Relaxed structures: amorphous Ge85Al10La5 oxide

A learned potential made each cell by melting and quenching, and DFT then relaxed it at 0 K.

A cell of the glass, with its volume free (Al4Ge29La2O67), relaxed in r2SCAN+rVV10:
102
Lattice="11.3575 0 0 0 11.3575 0 0 0 11.3575" pbc="T T T"
Ge 9.814 8.778 0.074
O 9.892 10.499 0.305
Al 8.473 0.096 0.542
O 8.85 1.771 0.621
O 3.673 4.989 0.675
Ge 6.722 8.051 0.73
O 4.755 2.41 0.841
O 11.175 3.527 0.751
Al 5.846 10.94 0.879
Ge 5.148 4.086 1.054
O 5.487 9.233 1.103
O 0.994 5.895 1.244
O 3.149 7.705 1.376
O 1.659 1.353 1.526
Ge 2.676 6.026 1.652
O 10.122 8.033 1.664
O 3.223 10.28 1.948
O 7.289 11.3 1.866
Ge 11.175 4.785 1.952
O 9.525 5.34 2.018
O 7.322 7.16 2.115
Ge 9.035 6.951 2.506
O 5.89 4.502 2.571
Ge 2.189 0.19 2.695
Ge 3.428 8.761 2.776
O 3.013 5.656 3.329
O 0.695 10.84 3.306
O 0.396 4.512 3.564
Al 7.533 11.154 3.605
O 4.636 7.968 3.8
O 5.867 10.553 3.845
O 3.355 0.544 3.928
O 2.09 8.541 3.897
O 8.577 9.763 3.945
O 8.365 1.258 4.083
Ge 5.926 4.13 4.276
O 9.146 7.013 4.269
O 5.253 2.538 4.538
Ge 3.923 6.516 4.556
Ge 1.016 9.723 4.615
O 11.123 2.083 4.736
O 2.5 2.984 4.667
Ge 0.826 3.44 4.868
O 7.548 4.237 4.932
Ge 3.747 1.821 5.05
Ge 8.432 8.425 5.013
O 5.157 5.451 5.139
Ge 9.56 1.493 5.304
O 11.131 8.736 5.305
Ge 5.889 9.662 5.327
O 6.75 8.112 5.426
O 2.851 6.744 5.939
O 1.694 10.711 5.886
O 4.335 9.594 6.149
O 9.866 0.016 6.165
O 6.941 10.756 6.238
O 0.911 4.4 6.363
O 9.034 2.561 6.609
Ge 7.852 3.826 6.619
O 4.036 1.131 6.661
O 9.004 8.887 6.766
Ge 2.33 5.384 6.889
O 3.568 4.095 7.046
Ge 10.793 8.733 7.033
Al 8.493 10.699 6.994
O 6.309 3.29 7.303
Ge 4.128 10.852 7.347
O 8.679 5.092 7.535
Ge 1.161 11.195 7.496
O 1.002 1.527 7.636
O 0.051 7.249 7.634
O 11.295 10.058 8.063
Ge 4.946 3.986 8.172
O 2.675 10.616 8.336
O 8.179 0.013 8.548
O 1.912 5.627 8.544
O 5.575 5.575 8.644
O 5.301 10.425 8.628
La 1.417 3.272 8.979
Ge 6.609 0.138 9.223
Ge 9.311 5.006 9.178
O 5.742 1.648 9.396
Ge 0.524 6.948 9.351
O 4.003 3.367 9.534
O 10.995 5.356 9.563
O 9.366 3.323 9.697
Ge 6.454 5.765 10.14
O 8.188 6.02 10.054
O 1.9 7.647 10.105
O 10.538 7.985 10.077
O 2.564 1.621 10.303
O 0 1.586 10.418
Ge 4.362 1.785 10.561
La 3.3 9.249 10.631
O 7.033 11.088 10.878
O 5.719 7.129 10.954
Ge 10.06 2.583 11.134
O 8.058 8.612 11.149
O 1.426 10.416 11.069
Ge 1.33 0.735 11.244
O 6.348 4.368 11.176
O 4.466 0.097 11.269

A cell of the glass, with its volume free (Al3Ge30LaO66), relaxed in r2SCAN+rVV10:
100
Lattice="11.4875 0 0 0 11.4875 0 0 0 11.4875" pbc="T T T"
Ge 1.249 0.574 0.008
O 9.176 8.396 0.114
O 10.718 6.053 0.33
Ge 1.583 9.033 0.45
La 9.437 10.834 0.352
O 2.55 5.421 0.479
Ge 3.69 6.735 0.727
O 11.252 0.581 0.832
Ge 0.809 5.185 0.816
O 2.446 1.601 0.916
O 8.422 3.515 0.896
O 4.752 3.274 1.099
O 7.882 0.636 1.223
O 0.263 3.563 1.243
Ge 9.547 7.036 1.177
O 2.892 8.214 1.262
O 8.053 6.192 1.435
O 0.094 9.172 1.353
O 5.069 6.42 1.774
Ge 8.157 2.153 1.982
Ge 6.673 6.86 2.309
O 1.076 6.016 2.426
O 6.914 8.597 2.392
O 2.013 10.957 2.55
Ge 5.108 2.761 2.747
O 9.354 9.953 2.717
Ge 11.134 3.014 2.782
O 9.692 2.038 2.875
O 10.278 7.32 2.897
Al 10.867 9.071 2.948
Ge 2.374 1.139 3.038
O 4.099 1.363 3.08
O 6.805 2.54 3.057
O 1.065 2.204 3.489
Ge 7.857 9.532 3.544
O 4.502 4.089 3.655
O 10.625 4.428 3.749
Ge 11.421 5.979 3.725
O 6.845 6.001 3.812
Ge 1.947 10.166 4.155
O 6.836 10.797 4.207
O 0.392 9.434 4.287
O 3.176 8.988 4.387
Ge 5.446 5.26 4.537
O 4.14 6.409 4.671
O 2.376 0.269 4.893
O 8.361 8.536 4.874
O 0.711 6.295 5.266
Ge 4.089 7.955 5.438
O 5.76 8.467 5.489
Ge 6.106 10.178 5.702
O 4.462 2.095 5.792
O 6.117 4.441 5.931
Al 3.595 0.662 6.195
O 9.823 6.98 6.183
O 4.635 10.789 6.243
Ge 8.934 8.464 6.522
Ge 4.906 3.447 6.739
O 10.139 9.762 6.715
Ge 11.372 6.56 6.83
O 7.473 10.222 6.846
O 3.555 4.581 6.869
O 3.408 7.635 7.018
O 0.222 0.594 7.322
O 0.679 7.971 7.614
O 2.933 0.801 7.789
Ge 3.733 6.081 7.768
Ge 10.548 10.956 7.9
O 1.308 3.183 8.022
O 8.091 8.007 7.999
O 11.258 5.37 8.08
Ge 1.441 1.455 8.28
O 5.481 3.07 8.341
O 5.411 6.107 8.307
O 9.138 0.378 8.442
Ge 7.652 10.918 8.455
O 6.178 0.283 8.628
O 2.441 5.87 8.918
Ge 0.168 8.359 9.224
Ge 1.813 4.282 9.286
Ge 5.911 1.807 9.441
O 11.059 10.027 9.37
O 10.173 7.328 9.492
Al 10.532 5.485 9.721
Ge 8.476 8.114 9.753
O 9.002 4.731 9.881
O 8.052 9.882 9.852
O 0.986 1.331 9.958
Ge 5.846 6.185 9.991
O 7.467 2.24 10.12
O 3.088 3.431 10.154
O 0.527 4.697 10.436
O 7.187 7.193 10.426
O 1.22 7.98 10.543
O 4.712 1.318 10.617
O 6.25 4.64 10.704
O 4.439 6.982 10.659
Ge 7.833 3.845 10.77
O 2.058 10.535 11.192
Ge 3.715 2.484 11.451

A cell of the glass, with its volume free (Al4Ge29La2O67), relaxed in r2SCAN+rVV10:
102
Lattice="11.2498 0 0 0 11.2498 0 0 0 11.2498" pbc="T T T"
Ge 3.916 1.032 0.12
O 4.537 5.699 0.158
Ge 4.715 3.931 0.335
O 0.457 2.941 0.723
Ge 10.611 1.619 0.755
O 2.203 4.869 0.76
O 8.896 2.095 1.009
Ge 3.134 6.287 1.115
Ge 7.84 6.183 1.302
Ge 6.324 8.807 1.35
O 7.67 4.445 1.451
Ge 1.145 9.089 1.456
O 4.608 9.088 1.546
O 6.378 7.077 1.601
O 2.014 7.568 1.651
Ge 9.3 8.674 1.698
O 4.411 0.691 1.791
O 5.08 3.46 1.965
O 9.164 6.971 2.153
O 7.775 9.474 2.199
O 10.849 9.22 2.326
O 10.674 1.008 2.395
Ge 3.866 10.406 2.444
O 2.075 10.259 2.488
Ge 6.558 3.771 2.84
O 3.616 6.164 2.868
Al 9.188 2.055 2.975
O 10.071 3.534 3.245
O 0.766 5.571 3.272
O 7.503 2.451 3.352
O 6.318 5.185 3.807
Ge 2.099 6.511 3.903
O 4.557 10.122 3.999
O 1.46 2.814 4.14
Ge 0.151 4.151 4.114
La 0.632 0.349 4.305
O 9.322 0.932 4.443
O 4.39 3.618 4.368
O 1.692 8.099 4.412
Ge 4.646 5.419 4.525
O 6.385 0.773 4.995
O 3.432 1.151 4.951
Ge 2.992 2.887 5.056
O 5.214 7.084 5.118
O 2.901 5.606 5.169
Ge 4.811 0.031 5.278
Ge 8.006 0.943 5.574
O 11.141 9.704 5.745
O 11.054 4.448 5.771
Al 1.506 8.791 5.99
O 2.299 10.351 6.065
O 9.183 7.961 6.361
O 4.985 4.967 6.53
O 0.798 1.304 6.561
O 2.633 3.342 6.731
Ge 5.635 6.63 6.745
O 4.987 10.33 6.715
O 8.471 10.784 6.738
Ge 9.766 9.547 6.788
O 8.317 2.079 6.894
O 7.257 6.089 7.123
Ge 1.987 0.288 7.317
O 1.922 7.871 7.378
La 10.926 3.277 7.621
Ge 3.815 4.24 7.682
Ge 8.526 7.084 7.718
O 3.442 1.029 7.925
O 4.851 7.488 8.025
O 6.339 0.845 8.088
Ge 4.786 11.147 8.306
Ge 8.245 0.935 8.36
Ge 3.14 7.243 8.442
O 10.116 1.071 8.456
O 9.765 6.104 8.484
O 10.349 9.423 8.463
O 2.999 5.491 8.586
O 4.851 3.322 8.664
O 7.732 8.297 8.697
O 1.286 10.755 8.847
O 3.922 9.816 9.051
Al 5.988 2.239 9.363
O 0.972 3.782 9.363
Ge 10.699 10.922 9.369
O 7.763 2.121 9.606
O 8.543 10.85 9.618
Ge 2.428 9.697 10.026
O 5.133 0.815 10.124
O 2.775 7.873 10.053
Ge 8.046 9.238 10.11
O 9.332 3.963 10.224
Ge 9.656 5.657 10.192
O 6.222 3.375 10.818
O 8.197 6.411 10.83
O 6.517 9.32 10.936
O 10.918 0.25 10.995
Ge 0.897 4.328 10.985
O 0.925 9.293 11.002
Al 8.026 3.166 11.095
O 11.151 5.832 11.06
O 3.475 2.724 11.177
O 9.384 8.845 11.189
O 2.725 11.036 11.199

A cell of the glass, with its volume free (Al3Ge30LaO66), relaxed in r2SCAN+rVV10:
100
Lattice="11.6318 0 0 0 11.6318 0 0 0 11.6318" pbc="T T T"
Ge 7.813 2.519 0.147
O 6.011 2.431 0.245
O 10.479 0.421 0.29
Ge 11.166 7.119 0.334
O 9.696 6.236 0.393
O 11.201 8.803 0.851
Ge 0.223 0.869 1.294
O 3.399 2.648 1.28
O 1.789 0.146 1.416
O 0.896 6.613 1.352
Ge 1.849 5.183 1.543
Ge 5.07 2.414 1.712
O 8.29 2.275 1.783
O 3.497 5.493 2.053
O 5.196 0.829 2.436
O 1.04 3.903 2.408
Ge 0.322 9.14 2.409
O 11.134 1.912 2.497
O 11.202 10.772 2.74
O 5.554 3.666 2.822
O 1.978 9.453 2.783
Al 2.42 11.135 2.941
Ge 9.488 2.137 3.038
Ge 4.251 4.676 3.433
O 11.304 8.011 3.549
O 6.692 10.386 3.628
Ge 5.54 0.019 3.918
O 9.032 0.677 3.894
O 1.777 0.718 4.013
O 3.955 10.764 4.023
O 9.309 3.506 4.091
Ge 1.479 4.044 4.114
O 1.589 5.824 4.14
Ge 10.229 11.065 4.198
O 3.153 3.567 4.288
O 9.349 9.581 4.439
O 4.983 5.789 4.522
Ge 0.312 6.912 4.724
O 10.53 5.879 4.9
Ge 7.686 9.691 4.906
O 0.3 3.375 5.19
O 3.811 8.194 5.204
Ge 10.365 4.205 5.313
O 7.013 8.139 5.261
O 5.787 0.911 5.417
Ge 1.244 0.276 5.588
Ge 3.632 9.849 5.608
O 11.164 11.536 5.593
Ge 4.266 6.637 5.87
O 1.044 7.759 6.05
O 2.049 10.389 6.022
O 7.684 10.722 6.318
O 8.29 6.1 6.58
O 1.585 1.548 6.733
O 2.941 5.816 6.655
Ge 7.103 7.352 6.824
O 4.883 10.299 6.754
Ge 6.191 11.486 6.827
O 9.824 3.851 6.942
O 5.52 6.648 7.082
Ge 1.638 6.757 7.441
O 11.572 6.126 7.592
O 4.33 1.909 7.806
Ge 8.639 4.871 7.758
Ge 2.725 1.397 8.037
O 7.597 8.369 8.146
O 7.248 4.016 8.239
O 6.691 0.383 8.416
O 2.402 8.066 8.387
O 2.599 11.355 8.553
O 1.754 5.375 8.944
O 10.924 1.301 9.246
Ge 11.331 5.646 9.248
O 9.415 5.674 9.201
O 5.116 8.365 9.181
O 1.926 2.498 9.297
La 5.931 2.614 9.256
O 9.427 10.699 9.554
Ge 3.51 8.168 9.744
Ge 6.785 8.377 9.739
Al 7.79 11.315 9.734
Ge 0.262 2.536 9.917
O 11.14 4.059 10.013
Ge 2.91 5.165 10.222
O 3.937 3.695 10.321
O 0.079 6.998 10.299
Ge 2.439 11.054 10.274
Ge 10.764 11.465 10.264
O 6.993 9.945 10.439
O 7.902 1.296 10.529
O 0.719 10.759 10.478
O 7.25 6.929 10.577
O 3.567 6.683 10.732
O 3.386 0.843 10.848
Al 8.51 5.757 10.831
O 3.134 9.539 10.787
O 8.021 4.084 11.097
Ge 2.776 2.483 11.265
O 1.923 4.448 11.533
O 0.929 2.087 11.562

A cell of the glass, with its volume free (Al3Ge28La3O65), relaxed in r2SCAN+rVV10:
99
Lattice="11.3041 0 0 0 11.3041 0 0 0 11.3041" pbc="T T T"
La 10.594 1.508 0.244
O 1.7 4.549 0.376
O 8.126 2.048 0.469
O 5.223 9.744 0.617
O 1.806 1.808 0.746
Al 10.915 7.749 0.75
O 4.261 3.457 0.844
Ge 0.018 4.893 0.798
O 9.13 7.349 0.761
Ge 5.301 0.091 1.168
O 6.744 5.686 1.178
Ge 6.013 7.241 1.211
Ge 2.278 0.163 1.301
Ge 2.575 3.318 1.274
O 4.266 7.153 1.38
O 0.034 6.346 1.971
O 3.819 0.388 2.084
O 11.036 3.557 2.06
O 1.806 8.664 2.089
O 10.407 8.963 2.086
O 6.542 0.548 2.224
Al 7.826 1.692 2.183
O 6.983 8.401 2.193
O 0.82 11.111 2.182
Ge 8.721 8.097 2.306
O 9.301 0.752 2.5
Ge 3.187 7.688 2.609
O 2.36 3.468 3
Ge 0.605 9.592 3.205
O 7.757 2.93 3.418
O 2.459 6.295 3.39
Ge 0.683 3.534 3.572
Ge 0.729 6.477 3.647
O 8.989 7.173 3.764
O 4.231 8.449 3.812
Ge 9.268 11.291 4.082
O 0.393 8.025 4.346
O 7.972 10.126 4.261
O 10.763 10.44 4.393
O 0.272 5.004 4.462
O 1.984 10.098 4.468
O 0.434 2.185 4.62
O 6.104 1.381 4.908
O 3.14 1.276 4.975
Ge 7.604 2.308 5.025
Ge 3.479 9.404 5.046
O 8.953 1.206 5.336
Ge 8.299 7.374 5.365
Al 6.751 9.87 5.509
O 4.901 10.445 5.481
O 6.755 8.114 5.58
Ge 4.671 0.964 5.741
Ge 1.604 1.643 5.835
O 8.523 5.731 5.943
O 9.429 8.322 6.361
O 7.376 3.256 6.465
O 2.859 8.719 6.539
La 0.464 9.593 6.503
O 0.944 0.396 6.761
O 2.012 2.997 6.901
O 7.02 10.722 7.006
O 4.285 4.491 7.238
Ge 7.957 4.707 7.212
O 4.546 1.581 7.371
Ge 3.525 2.996 7.753
O 4.703 7.35 7.769
O 6.719 5.433 8.208
Ge 9.426 8.277 8.151
Ge 4.972 5.738 8.256
O 11.134 7.804 8.253
Ge 3.309 8.414 8.301
O 9.46 10.057 8.346
O 9.089 4.369 8.524
Ge 7.875 10.86 8.481
O 1.881 9.634 8.607
O 0.531 5.143 8.706
O 7.949 1.218 9.099
O 2.444 7.028 9.057
O 8.41 7.323 9.058
Ge 10.696 3.92 9.203
O 4.423 9.514 9.158
O 11.067 2.284 9.354
Ge 0.745 6.801 9.418
O 3.471 2.907 9.505
O 7.158 10.103 9.893
O 4.667 5.435 9.98
O 6.376 3.396 10.131
Ge 1.248 10 10.2
Ge 5.697 9.242 10.294
Ge 6.99 1.77 10.463
Ge 4.663 3.761 10.475
O 11.225 11.037 10.466
La 7.941 5.669 10.561
O 6.191 7.619 10.755
O 0.665 8.428 10.771
O 5.491 0.986 10.928
O 11.131 6.308 10.898
O 10.103 4.094 11.018
O 2.613 10.544 11.171

A cell of the glass, with its volume free (Al3Ge29LaO64), relaxed in r2SCAN+rVV10:
97
Lattice="11.4296 0 0 0 11.4296 0 0 0 11.4296" pbc="T T T"
O 8.034 8.8 0.123
Al 8.446 10.492 0.192
Ge 7.372 7.258 0.282
O 1.013 9.955 0.412
O 3.065 7.909 0.502
O 0.246 1.167 0.614
Ge 1.379 8.322 0.72
O 1.866 4.778 0.911
O 5.757 7.266 0.954
O 8.266 6.139 1.29
Ge 9.644 5.092 1.425
Ge 4.417 8.1 1.603
O 2.817 0.585 1.692
O 8.797 11.038 1.816
O 4.783 9.79 1.854
O 9.23 3.509 1.995
Al 1.184 1.1 2.065
O 3.776 3.469 2.052
O 1.058 8.01 2.429
O 6.529 3.387 2.459
Ge 2.139 4.005 2.499
O 10.764 5.808 2.568
O 9.613 8.503 2.61
Ge 3.982 11.168 2.592
O 1.129 2.683 2.841
Ge 5.04 2.682 2.987
Ge 10.928 7.464 3.031
O 5.19 0.935 3.054
O 4.149 7.195 3.101
Ge 8.899 10.018 3.162
O 0.614 11.294 3.158
Ge 8.079 3.246 3.288
O 2.03 5.314 3.691
O 7.305 9.696 3.831
O 3.26 10.486 4.079
O 8.282 1.813 4.193
Ge 3.189 6.44 4.294
O 8.323 4.665 4.358
O 4.749 3.336 4.599
O 9.772 10.641 4.599
Ge 0.064 11.07 4.724
O 11.041 7.473 4.77
O 2.442 7.945 5.137
O 5.196 8.511 5.189
Ge 3.651 9.333 5.29
Ge 6.719 9.362 5.43
O 2.098 3.06 5.546
O 11.38 1.08 5.762
O 3.766 5.831 5.795
O 0.896 9.936 5.776
Ge 0.734 8.204 5.852
Ge 3.807 2.788 5.96
Ge 8.066 4.939 6.045
La 8.788 1.029 6.21
O 4.035 1.087 6.159
O 6.323 10.948 6.215
O 6.551 5.785 6.282
O 7.849 8.501 6.407
Ge 0.913 2.306 6.591
O 7.752 3.342 6.847
Ge 4.994 5.364 6.928
O 9.402 5.634 6.861
O 3.652 9.951 6.924
O 10.863 3.156 7.128
Ge 4.793 11.289 7.116
O 4.543 3.686 7.261
O 0.446 7.421 7.32
O 9.407 10.674 7.381
Al 10.321 6.754 7.826
O 1.994 1.999 7.924
Ge 8.563 9.267 7.889
O 7.49 1.292 8.427
O 4.843 6.113 8.499
Ge 7.514 3.043 8.588
O 9.403 7.964 8.618
O 5.051 0.189 8.803
Ge 10.577 3.788 8.761
O 7.127 9.783 8.787
O 10.96 5.523 8.985
O 8.983 3.53 9.366
O 6.197 3.741 9.422
Ge 6.721 11.375 9.382
Ge 1.556 1.871 9.646
O 1.048 0.215 9.659
O 0.218 2.991 9.854
O 1.964 5.229 9.86
Ge 5.671 5.376 9.871
O 7.063 6.346 10.216
O 2.884 2.577 10.571
Ge 0.439 5.676 10.622
O 9.869 10.736 10.621
O 7.11 0.076 11.027
Ge 2.945 4.29 10.996
O 4.53 4.986 11.137
O 0.364 7.34 11.107
Ge 0.03 11.19 11.056
O 10.565 4.821 11.402
